Relaxed structures: LiHf2N3

In LiHf2N3, a fraction x of the Hf atoms was replaced by Zr. Every composition used one cell of 12 atoms with 4 of these sites, and the atoms and the lattice relaxed.

LiHf2N3 (C2/m), relaxed in r2SCAN (VASP):
{"group": "C2/m", "cell": {"a": 5.552, "b": 3.206, "c": 7.715, "beta": 90.03}, "sites": [["Hf", "4i", 0.1666, 0.5, 0.3158], ["Li", "2a", 0, 0, 0], ["N", "2c", 0, 0, 0.5], ["N", "4i", 0.1668, 0.5, 0.8107]]}

LiHf2N3 (started in C2/m), relaxed in PBEsol (Quantum ESPRESSO) (doubtful: it relaxed to a cell whose proportions differ from the given one's by over 8%):
{"group": "P-3m1", "cell": {"a": 3.207, "c": 7.685}, "sites": [["Hf", "2d", "1/3", "2/3", 0.3158], ["Li", "1a", 0, 0, 0], ["N", "1b", 0, 0, 0.5], ["N", "2d", "1/3", "2/3", 0.812]]}

Li2Hf3ZrN6 (Cm), relaxed in PBEsol (Quantum ESPRESSO) (doubtful: it relaxed to a cell whose proportions differ from the given one's by over 8%):
{"group": "Cm", "cell": {"a": 16.35, "b": 3.213, "c": 5.567, "beta": 109.88}, "sites": [["Hf", "2a", 0.1575, 0, 0.8242], ["Hf", "2a", 0.1582, 0.5, 0.325], ["Hf", "2a", 0.341, 0.5, 0.1738], ["Li", "2a", 0.0011, 0, 0.0046], ["Li", "2a", 0.4995, 0, 0.4962], ["N", "2a", 0.0938, 0.5, 0.9282], ["N", "2a", 0.0941, 0, 0.4268], ["N", "2a", 0.2494, 0.5, 0.7514], ["N", "2a", 0.2496, 0, 0.2476], ["N", "2a", 0.4061, 0, 0.0747], ["N", "2a", 0.4064, 0.5, 0.5707], ["Zr", "2a", 0.3432, 0, 0.6769]]}

LiHfZrN3 (C2/m), relaxed in PBEsol (Quantum ESPRESSO) (doubtful: it relaxed to a cell whose proportions differ from the given one's by over 8%):
{"group": "C2/m", "cell": {"a": 16.356, "b": 3.219, "c": 5.579, "beta": 109.87}, "sites": [["Hf", "4i", 0.0907, 0.5, 0.9232], ["Li", "4i", 0.2484, 0, 0.2414], ["N", "2a", 0, 0, 0], ["N", "2d", 0, 0.5, 0.5], ["N", "4i", 0.156, 0, 0.825], ["N", "4i", 0.1565, 0.5, 0.3195], ["Zr", "4i", 0.0936, 0, 0.4271]]}

LiZr2N3 (P-3m1), relaxed in r2SCAN (VASP):
{"group": "P-3m1", "cell": {"a": 3.255, "c": 7.759}, "sites": [["Li", "1a", 0, 0, 0], ["N", "1b", 0, 0, 0.5], ["N", "2d", "1/3", "2/3", 0.8124], ["Zr", "2d", "1/3", "2/3", 0.3148]]}

LiZr2N3 (P-3m1), relaxed in PBEsol (Quantum ESPRESSO) (doubtful: it relaxed to a cell whose proportions differ from the given one's by over 8%):
{"group": "P-3m1", "cell": {"a": 3.233, "c": 7.696}, "sites": [["Li", "1a", 0, 0, 0], ["N", "1b", 0, 0, 0.5], ["N", "2d", "1/3", "2/3", 0.8131], ["Zr", "2d", "1/3", "2/3", 0.3155]]}
